Relaxed structures from a DFT study of atomic Cl adsorbed on Al-terminated θ-CuAl2(001) precovered with 21.9 Cu per nm²

They can include metastable forms and reference structures, such as a clean host or a free molecule. Learned potentials proposed many of the starting structures, and made any amorphous part.

A slab (Al64ClCu56), relaxed in rev-vdW-DF2 with the first 48 atoms held:
121
Lattice="12.0884 0 0 0 12.0884 0 0 0 25" pbc="T T F"
Al 3.979 0.957 6
Al 10.023 0.957 6
Al 0.957 2.065 6
Al 7.001 2.065 6
Al 5.088 3.979 6
Al 11.132 3.979 6
Al 2.065 5.088 6
Al 8.11 5.088 6
Al 3.979 7.001 6
Al 10.023 7.001 6
Al 0.957 8.11 6
Al 7.001 8.11 6
Al 5.088 10.023 6
Al 11.132 10.023 6
Al 2.065 11.132 6
Al 8.11 11.132 6
Cu 0 0 7.218
Cu 6.044 0 7.218
Cu 3.022 3.022 7.218
Cu 9.066 3.022 7.218
Cu 0 6.044 7.218
Cu 6.044 6.044 7.218
Cu 3.022 9.066 7.218
Cu 9.066 9.066 7.218
Al 2.065 0.957 8.435
Al 8.11 0.957 8.435
Al 5.088 2.065 8.435
Al 11.132 2.065 8.435
Al 0.957 3.979 8.435
Al 7.001 3.979 8.435
Al 3.979 5.088 8.435
Al 10.023 5.088 8.435
Al 2.065 7.001 8.435
Al 8.11 7.001 8.435
Al 5.088 8.11 8.435
Al 11.132 8.11 8.435
Al 0.957 10.023 8.435
Al 7.001 10.023 8.435
Al 3.979 11.132 8.435
Al 10.023 11.132 8.435
Cu 0 0 9.653
Cu 6.044 0 9.653
Cu 3.022 3.022 9.653
Cu 9.066 3.022 9.653
Cu 0 6.044 9.653
Cu 6.044 6.044 9.653
Cu 3.022 9.066 9.653
Cu 9.066 9.066 9.653
Al 2.073 5.075 10.637
Al 8.117 5.074 10.669
Al 5.073 10.089 10.69
Al 11.114 10.085 10.704
Al 5.157 3.947 10.756
Al 11.203 3.948 10.78
Al 0.975 8.136 10.811
Al 7.033 8.133 10.833
Al 2.127 11.171 10.824
Al 8.176 11.163 10.81
Al 4.019 0.962 10.893
Al 10.064 0.964 10.877
Al 1.018 2.048 10.893
Al 7.058 2.056 10.885
Al 4.015 7.006 10.921
Al 10.072 7.004 10.951
Cu 9.132 3.046 12.102
Cu 3.078 3.057 12.104
Cu 3.075 9.093 12.123
Cu 9.13 9.065 12.147
Cu 0.076 12.075 12.095
Cu 6.13 12.073 12.092
Cu 0.124 6.066 12.156
Cu 6.136 6.113 12.155
Cu 11.512 8.828 12.727
Cu 5.45 8.884 12.725
Cu 2.509 5.623 12.903
Cu 8.495 5.773 12.926
Al 8.259 0.992 13.332
Al 5.13 1.858 13.32
Al 11.16 1.889 13.323
Al 2.219 0.982 13.351
Al 4.655 4.536 13.374
Al 10.633 4.596 13.38
Al 1.326 10.336 13.39
Al 7.403 10.38 13.357
Al 1.088 3.722 13.496
Al 7.181 3.72 13.492
Al 4.19 11.106 13.46
Al 10.265 11.078 13.486
Al 1.38 7.69 13.678
Al 4.21 7.084 13.841
Al 7.292 7.777 13.844
Al 10.241 7.138 13.934
Cu 0.182 0.014 14.656
Cu 9.297 3.048 14.673
Cu 3.244 3.052 14.657
Cu 3.224 9.116 14.738
Cu 6.24 12.085 14.715
Cu 6.323 5.775 14.812
Cu 9.239 9.168 14.766
Cu 0.217 5.861 14.86
Cu 8.552 11.522 15.338
Cu 5.61 3.223 15.39
Cu 11.642 3.313 15.404
Cu 2.422 11.416 15.372
Cu 4.171 0.984 15.516
Cu 10.322 1.069 15.614
Cu 0.914 9.265 15.621
Cu 1.494 1.785 15.679
Cu 7.586 1.773 15.713
Cu 4.105 5.257 15.735
Cu 6.987 9.563 15.687
Cu 10.056 5.273 15.753
Cu 2.375 6.942 15.753
Cu 8.315 6.993 15.878
Cu 5.232 7.875 15.851
Cu 4.763 10.534 15.916
Cu 1.777 4.417 15.981
Cu 7.793 4.355 16.045
Cu 10.808 10.643 15.993
Cu 10.846 7.658 16.184
Cl 11.749 9.227 17.607

A slab (Al64ClCu56), relaxed in rev-vdW-DF2 with the first 48 atoms held:
121
Lattice="12.0884 0 0 0 12.0884 0 0 0 25" pbc="T T F"
Al 3.979 0.957 6
Al 10.023 0.957 6
Al 0.957 2.065 6
Al 7.001 2.065 6
Al 5.088 3.979 6
Al 11.132 3.979 6
Al 2.065 5.088 6
Al 8.11 5.088 6
Al 3.979 7.001 6
Al 10.023 7.001 6
Al 0.957 8.11 6
Al 7.001 8.11 6
Al 5.088 10.023 6
Al 11.132 10.023 6
Al 2.065 11.132 6
Al 8.11 11.132 6
Cu 0 0 7.218
Cu 6.044 0 7.218
Cu 3.022 3.022 7.218
Cu 9.066 3.022 7.218
Cu 0 6.044 7.218
Cu 6.044 6.044 7.218
Cu 3.022 9.066 7.218
Cu 9.066 9.066 7.218
Al 2.065 0.957 8.435
Al 8.11 0.957 8.435
Al 5.088 2.065 8.435
Al 11.132 2.065 8.435
Al 0.957 3.979 8.435
Al 7.001 3.979 8.435
Al 3.979 5.088 8.435
Al 10.023 5.088 8.435
Al 2.065 7.001 8.435
Al 8.11 7.001 8.435
Al 5.088 8.11 8.435
Al 11.132 8.11 8.435
Al 0.957 10.023 8.435
Al 7.001 10.023 8.435
Al 3.979 11.132 8.435
Al 10.023 11.132 8.435
Cu 0 0 9.653
Cu 6.044 0 9.653
Cu 3.022 3.022 9.653
Cu 9.066 3.022 9.653
Cu 0 6.044 9.653
Cu 6.044 6.044 9.653
Cu 3.022 9.066 9.653
Cu 9.066 9.066 9.653
Al 2.042 5.069 10.586
Al 8.14 5.067 10.72
Al 0.942 2.111 10.827
Al 7.026 2.06 10.839
Al 5.15 3.958 10.78
Al 3.986 7.003 10.77
Al 0.992 8.139 10.77
Al 5.15 10.015 10.762
Al 11.085 10.092 10.809
Al 8.144 11.137 10.783
Al 2.089 11.215 10.838
Al 4.023 1.034 10.908
Al 10.024 0.977 10.876
Al 11.159 4.004 10.878
Al 10.137 7.04 10.865
Al 7.061 8.074 10.884
Cu 6.083 -0.001 12.113
Cu 12.031 0.047 12.118
Cu 9.107 3.057 12.117
Cu 3.073 3.2 12.11
Cu 6.118 6.034 12.12
Cu 3.119 9.232 12.131
Cu 0.167 6.04 12.154
Cu 9.092 9.017 12.176
Cu 8.474 6.514 12.638
Cu 2.696 5.78 12.712
Cu 11.502 8.48 12.662
Al 1.94 1.28 13.207
Al 8.051 1.227 13.329
Cu 5.449 9.76 13.259
Al 3.844 11.528 13.346
Al 5.205 2.026 13.436
Al 11.096 2.039 13.394
Al 10.256 4.961 13.378
Al 4.431 7.468 13.449
Al 1.179 10.291 13.364
Al 1.003 4.035 13.455
Al 4.629 4.613 13.468
Al 7.78 10.625 13.475
Al 7.287 4.174 13.612
Al 1.533 7.633 13.661
Al 10.457 10.686 13.689
Al 7.1 8.074 13.896
Al 9.806 7.593 14.404
Cu 0.206 0.078 14.605
Cu 6.175 12.056 14.637
Cu 3.114 3.075 14.706
Cu 3.146 9.265 14.667
Cu 9.159 3.031 14.758
Cu 6.086 6.045 14.882
Cu 11.927 6.278 14.863
Cu 11.763 8.85 15.144
Cu 2.571 0.254 15.336
Cu 11.393 3.833 15.326
Cu 3.582 6.019 15.278
Cu 8.724 12.019 15.338
Cu 7.006 2.121 15.471
Cu 1.008 2.207 15.46
Cu 5.21 3.832 15.708
Cu 5.112 8.186 15.735
Cu 9.178 9.556 15.677
Cu 6.804 9.928 15.717
Cu 4.624 1.397 15.841
Cu 10.662 1.419 15.834
Cu 1.57 4.781 15.794
Cu 9.718 5.52 15.764
Cu 4.462 10.843 15.886
Cu 1.756 7.563 16.034
Cu 1.388 10.312 15.985
Cu 7.545 4.452 16.145
Cu 7.746 7.521 16.149
Cu 10.984 11.033 16.212
Cl 8.486 5.946 17.709

A slab (Al64ClCu56), relaxed in rev-vdW-DF2 with the first 48 atoms held:
121
Lattice="12.0884 0 0 0 12.0884 0 0 0 25" pbc="T T F"
Al 3.979 0.957 6
Al 10.023 0.957 6
Al 0.957 2.065 6
Al 7.001 2.065 6
Al 5.088 3.979 6
Al 11.132 3.979 6
Al 2.065 5.088 6
Al 8.11 5.088 6
Al 3.979 7.001 6
Al 10.023 7.001 6
Al 0.957 8.11 6
Al 7.001 8.11 6
Al 5.088 10.023 6
Al 11.132 10.023 6
Al 2.065 11.132 6
Al 8.11 11.132 6
Cu 0 0 7.218
Cu 6.044 0 7.218
Cu 3.022 3.022 7.218
Cu 9.066 3.022 7.218
Cu 0 6.044 7.218
Cu 6.044 6.044 7.218
Cu 3.022 9.066 7.218
Cu 9.066 9.066 7.218
Al 2.065 0.957 8.435
Al 8.11 0.957 8.435
Al 5.088 2.065 8.435
Al 11.132 2.065 8.435
Al 0.957 3.979 8.435
Al 7.001 3.979 8.435
Al 3.979 5.088 8.435
Al 10.023 5.088 8.435
Al 2.065 7.001 8.435
Al 8.11 7.001 8.435
Al 5.088 8.11 8.435
Al 11.132 8.11 8.435
Al 0.957 10.023 8.435
Al 7.001 10.023 8.435
Al 3.979 11.132 8.435
Al 10.023 11.132 8.435
Cu 0 0 9.653
Cu 6.044 0 9.653
Cu 3.022 3.022 9.653
Cu 9.066 3.022 9.653
Cu 0 6.044 9.653
Cu 6.044 6.044 9.653
Cu 3.022 9.066 9.653
Cu 9.066 9.066 9.653
Al 5.131 3.94 10.741
Al 0.963 8.134 10.724
Al 5.062 10.078 10.713
Al 11.095 10.096 10.712
Al 3.979 0.927 10.847
Al 10.013 0.95 10.847
Al 0.956 2.042 10.834
Al 11.155 3.955 10.796
Al 2.091 5.099 10.823
Al 8.11 5.1 10.793
Al 7.033 8.104 10.806
Al 8.15 11.14 10.842
Al 7.02 2.035 10.855
Al 4.03 7.031 10.855
Al 10.063 7.015 10.902
Al 2.096 11.142 10.853
Cu 2.978 2.952 12.085
Cu 9.028 3.033 12.109
Cu 0.027 5.991 12.14
Cu 9.095 9.037 12.148
Cu 3.057 9.062 12.118
Cu 6.069 12.049 12.093
Cu 0.018 12.076 12.094
Cu 6.061 6.061 12.168
Cu 11.489 8.663 12.603
Cu 5.433 8.708 12.661
Al 8.128 0.907 13.339
Al 4.529 4.432 13.309
Cu 8.323 5.466 13.284
Al 7.272 10.29 13.329
Al 2.15 0.821 13.376
Al 4.915 1.699 13.352
Al 10.877 1.749 13.356
Al 0.87 3.354 13.41
Al 10.592 4.559 13.436
Cu 2.251 5.283 13.369
Al 1.451 7.551 13.4
Al 1.189 10.244 13.367
Al 10.136 11.003 13.4
Al 6.954 3.479 13.46
Al 4.105 10.953 13.499
Al 4.065 6.998 13.762
Al 7.274 7.648 13.834
Al 10.085 7.146 13.854
Cu 3.057 2.968 14.62
Cu 9.106 3.022 14.645
Cu -0.001 12.028 14.63
Cu 6.12 5.678 14.757
Cu 2.976 9.008 14.772
Cu 9.047 9.12 14.79
Cu 6.074 11.967 14.761
Cu 12.082 6.065 14.913
Cu 0.297 8.752 15.181
Cu 8.396 11.424 15.349
Cu 5.393 3.057 15.404
Cu 11.444 3.219 15.415
Cu 3.889 0.813 15.458
Cu 2.126 11.229 15.475
Cu 10.127 0.989 15.632
Cu 6.739 9.497 15.623
Cu 1.315 1.689 15.669
Cu 7.457 1.661 15.718
Cu 3.913 5.147 15.654
Cu 9.805 5.232 15.685
Cu 2.215 6.865 15.678
Cu 1.51 4.376 15.813
Cu 5.028 7.753 15.84
Cu 4.516 10.431 15.943
Cu 10.718 10.463 15.881
Cu 7.513 4.197 15.996
Cu 7.657 7.116 16.141
Cu 10.466 7.727 16.254
Cl 9.198 6.376 17.716

A slab (Al64ClCu56), relaxed in rev-vdW-DF2 with the first 48 atoms held:
121
Lattice="12.0884 0 0 0 12.0884 0 0 0 25" pbc="T T F"
Al 3.979 0.957 6
Al 10.023 0.957 6
Al 0.957 2.065 6
Al 7.001 2.065 6
Al 5.088 3.979 6
Al 11.132 3.979 6
Al 2.065 5.088 6
Al 8.11 5.088 6
Al 3.979 7.001 6
Al 10.023 7.001 6
Al 0.957 8.11 6
Al 7.001 8.11 6
Al 5.088 10.023 6
Al 11.132 10.023 6
Al 2.065 11.132 6
Al 8.11 11.132 6
Cu 0 0 7.218
Cu 6.044 0 7.218
Cu 3.022 3.022 7.218
Cu 9.066 3.022 7.218
Cu 0 6.044 7.218
Cu 6.044 6.044 7.218
Cu 3.022 9.066 7.218
Cu 9.066 9.066 7.218
Al 2.065 0.957 8.435
Al 8.11 0.957 8.435
Al 5.088 2.065 8.435
Al 11.132 2.065 8.435
Al 0.957 3.979 8.435
Al 7.001 3.979 8.435
Al 3.979 5.088 8.435
Al 10.023 5.088 8.435
Al 2.065 7.001 8.435
Al 8.11 7.001 8.435
Al 5.088 8.11 8.435
Al 11.132 8.11 8.435
Al 0.957 10.023 8.435
Al 7.001 10.023 8.435
Al 3.979 11.132 8.435
Al 10.023 11.132 8.435
Cu 0 0 9.653
Cu 6.044 0 9.653
Cu 3.022 3.022 9.653
Cu 9.066 3.022 9.653
Cu 0 6.044 9.653
Cu 6.044 6.044 9.653
Cu 3.022 9.066 9.653
Cu 9.066 9.066 9.653
Al 5.094 10.037 10.632
Al 2.063 5.089 10.71
Al 8.134 5.056 10.652
Al 10.005 0.913 10.824
Al 0.966 2.08 10.836
Al 11.179 3.975 10.842
Al 10.126 7.049 10.825
Al 1.006 8.132 10.778
Al 11.085 10.087 10.829
Al 2.09 11.184 10.809
Al 3.991 0.962 10.862
Al 6.997 2.066 10.857
Al 5.082 4.006 10.899
Al 4.017 7.06 10.87
Al 7.046 8.055 10.905
Al 8.114 11.086 10.859
Cu 12.01 0.096 12.113
Cu 9.17 2.905 12.078
Cu 3.009 3.092 12.088
Cu 0.104 6.011 12.132
Cu 6.078 11.993 12.144
Cu 5.986 6.031 12.168
Cu 9.079 9.044 12.172
Cu 3.148 9.17 12.181
Cu 8.489 6.454 12.546
Cu 11.526 8.413 12.66
Cu 3.237 5.574 12.833
Cu 5.68 9.309 12.804
Al 5.028 2.009 13.186
Al 7.4 4.137 13.225
Al 1.122 10.31 13.177
Al 2.04 1.131 13.258
Al 10.232 4.846 13.345
Al 7.857 1.279 13.43
Al 0.992 4.077 13.443
Al 4.039 11.23 13.509
Al 10.924 1.894 13.562
Al 1.619 7.421 13.613
Al 7.614 10.519 13.674
Al 10.366 10.527 13.741
Al 4.324 7.654 13.955
Al 7.043 7.543 14.055
Al 5.171 4.884 14.234
Al 9.785 7.604 14.267
Cu 3.135 3.403 14.545
Cu 12.065 12.03 14.622
Cu 6.13 0.07 14.829
Cu 11.841 6.246 14.8
Cu 8.965 3.048 14.893
Cu 2.602 9.417 14.854
Cu 0.044 9.043 15.028
Cu 6.391 2.635 15.101
Cu 11.353 3.717 15.273
Cu 2.271 11.847 15.258
Cu 8.768 12.046 15.272
Cu 1.123 2.098 15.355
Cu 6.14 9.282 15.449
Cu 4.128 1.375 15.503
Cu 3.368 5.975 15.5
Cu 8.67 9.467 15.645
Cu 7.3 4.84 15.743
Cu 9.672 5.457 15.746
Cu 1.414 4.687 15.882
Cu 10.697 1.457 16.008
Cu 5.691 6.641 16.037
Cu 4.362 10.823 15.982
Cu 1.515 7.379 16.142
Cu 8.065 7.206 16.268
Cu 10.764 10.598 16.283
Cu 4.674 3.978 16.378
Cu 3.982 8.299 16.423
Cu 10.557 7.874 16.485
Cl 9.683 0.111 17.585

A slab (Al64Cu56), relaxed in rev-vdW-DF2 with the first 48 atoms held:
120
Lattice="12.0884 0 0 0 12.0884 0 0 0 25" pbc="T T F"
Al 3.979 0.957 6
Al 10.023 0.957 6
Al 0.957 2.065 6
Al 7.001 2.065 6
Al 5.088 3.979 6
Al 11.132 3.979 6
Al 2.065 5.088 6
Al 8.11 5.088 6
Al 3.979 7.001 6
Al 10.023 7.001 6
Al 0.957 8.11 6
Al 7.001 8.11 6
Al 5.088 10.023 6
Al 11.132 10.023 6
Al 2.065 11.132 6
Al 8.11 11.132 6
Cu 0 0 7.218
Cu 6.044 0 7.218
Cu 3.022 3.022 7.218
Cu 9.066 3.022 7.218
Cu 0 6.044 7.218
Cu 6.044 6.044 7.218
Cu 3.022 9.066 7.218
Cu 9.066 9.066 7.218
Al 2.065 0.957 8.435
Al 8.11 0.957 8.435
Al 5.088 2.065 8.435
Al 11.132 2.065 8.435
Al 0.957 3.979 8.435
Al 7.001 3.979 8.435
Al 3.979 5.088 8.435
Al 10.023 5.088 8.435
Al 2.065 7.001 8.435
Al 8.11 7.001 8.435
Al 5.088 8.11 8.435
Al 11.132 8.11 8.435
Al 0.957 10.023 8.435
Al 7.001 10.023 8.435
Al 3.979 11.132 8.435
Al 10.023 11.132 8.435
Cu 0 0 9.653
Cu 6.044 0 9.653
Cu 3.022 3.022 9.653
Cu 9.066 3.022 9.653
Cu 0 6.044 9.653
Cu 6.044 6.044 9.653
Cu 3.022 9.066 9.653
Cu 9.066 9.066 9.653
Al 5.098 10.035 10.634
Al 2.068 5.096 10.716
Al 8.126 5.055 10.667
Al 9.998 0.913 10.824
Al 0.97 2.079 10.841
Al 11.181 3.974 10.844
Al 10.123 7.046 10.803
Al 1.013 8.125 10.779
Al 11.091 10.077 10.816
Al 2.094 11.184 10.811
Al 3.99 0.963 10.87
Al 6.991 2.075 10.851
Al 5.074 4.012 10.901
Al 4.03 7.065 10.873
Al 7.045 8.055 10.912
Al 8.112 11.08 10.859
Cu 12.012 0.1 12.106
Cu 9.169 2.928 12.065
Cu 3.004 3.098 12.093
Cu 0.097 6.012 12.137
Cu 6.087 11.996 12.148
Cu 6.028 6.011 12.163
Cu 9.077 9.029 12.168
Cu 3.159 9.177 12.187
Cu 8.546 6.454 12.563
Cu 11.532 8.412 12.66
Cu 3.298 5.569 12.815
Cu 5.699 9.381 12.832
Al 5.058 2.039 13.173
Al 1.134 10.312 13.182
Al 2.056 1.15 13.279
Al 7.484 4.174 13.303
Al 7.866 1.307 13.406
Al 10.266 4.831 13.384
Al 10.933 1.938 13.516
Al 1.03 4.117 13.481
Al 4.043 11.264 13.502
Al 1.65 7.394 13.597
Al 7.666 10.531 13.706
Al 10.402 10.567 13.655
Al 4.36 7.669 13.933
Al 7.064 7.592 14.001
Al 5.219 4.897 14.239
Al 9.799 7.658 14.303
Cu 3.182 3.424 14.55
Cu 0.034 12.081 14.58
Cu 6.186 0.086 14.835
Cu 11.859 6.263 14.826
Cu 2.616 9.406 14.844
Cu 8.991 2.986 14.998
Cu 0.054 9.017 15.017
Cu 6.404 2.653 15.109
Cu 8.931 0.023 15.178
Cu 11.38 3.717 15.309
Cu 2.301 11.831 15.271
Cu 1.192 2.118 15.399
Cu 4.152 1.367 15.472
Cu 3.389 5.99 15.463
Cu 6.248 9.272 15.525
Cu 8.762 9.587 15.743
Cu 7.326 4.85 15.796
Cu 9.681 5.479 15.753
Cu 1.448 4.692 15.911
Cu 4.417 10.805 15.94
Cu 10.785 1.405 15.976
Cu 5.726 6.663 16.018
Cu 1.554 7.393 16.135
Cu 8.083 7.281 16.226
Cu 10.833 10.77 16.182
Cu 4.704 4.02 16.389
Cu 4.025 8.315 16.407
Cu 10.573 7.907 16.519
